Relaxed structures: V3GaC2

In V3GaC2, every V atom was replaced by Mo or W. Each began in the structure of V3GaC2, and the atoms and the lattice relaxed within its symmetry.

V3GaC2 (P63/mmc), relaxed in PBEsol (Quantum ESPRESSO):
{"group": "P6_3/mmc", "cell": {"a": 2.894, "c": 17.554}, "sites": [["C", "4f", "1/3", "2/3", 0.5696], ["Ga", "2b", 0, 0, 0.25], ["V", "2a", 0, 0, 0], ["V", "4f", "1/3", "2/3", 0.1305]]}

Mo3GaC2 (P63/mmc), held on the lattice of V3GaC2, relaxed in r2SCAN (VASP):
{"group": "P6_3/mmc", "cell": {"a": 2.919, "c": 17.624}, "sites": [["C", "4f", "1/3", "2/3", 0.5725], ["Ga", "2b", 0, 0, 0.25], ["Mo", "2a", 0, 0, 0], ["Mo", "4f", "1/3", "2/3", 0.1374]]}

Mo3GaC2 (P63/mmc), held on the lattice of V3GaC2, relaxed in PBEsol (Quantum ESPRESSO):
{"group": "P6_3/mmc", "cell": {"a": 2.894, "c": 17.555}, "sites": [["C", "4f", "1/3", "2/3", 0.5723], ["Ga", "2b", 0, 0, 0.25], ["Mo", "2a", 0, 0, 0], ["Mo", "4f", "1/3", "2/3", 0.1372]]}
